Relaxed crystal structures

N6S5 (C2/c), relaxed in r2SCAN+rVV10:
{"group": "C2/c", "cell": {"a": 8.671, "b": 11.028, "c": 7.426, "beta": 107.55}, "sites": [["N", "8f", 0.021, 0.142, 0.0737], ["N", "8f", 0.1189, 0.3612, 0.5131], ["N", "8f", 0.186, 0.3527, 0.1719], ["S", "4e", 0, 0.0788, 0.25], ["S", "8f", 0.0463, 0.286, 0.0048], ["S", "8f", 0.1457, 0.4311, 0.3345]]}

N6S5 (C2/c), relaxed in r2SCAN:
{"group": "C2/c", "cell": {"a": 8.959, "b": 11.331, "c": 7.63, "beta": 107.13}, "sites": [["N", "8f", 0.0179, 0.1464, 0.077], ["N", "8f", 0.1162, 0.3603, 0.5051], ["N", "8f", 0.1788, 0.3515, 0.1709], ["S", "4e", 0, 0.0851, 0.25], ["S", "8f", 0.0432, 0.2869, 0.0102], ["S", "8f", 0.1419, 0.4278, 0.3308]]}
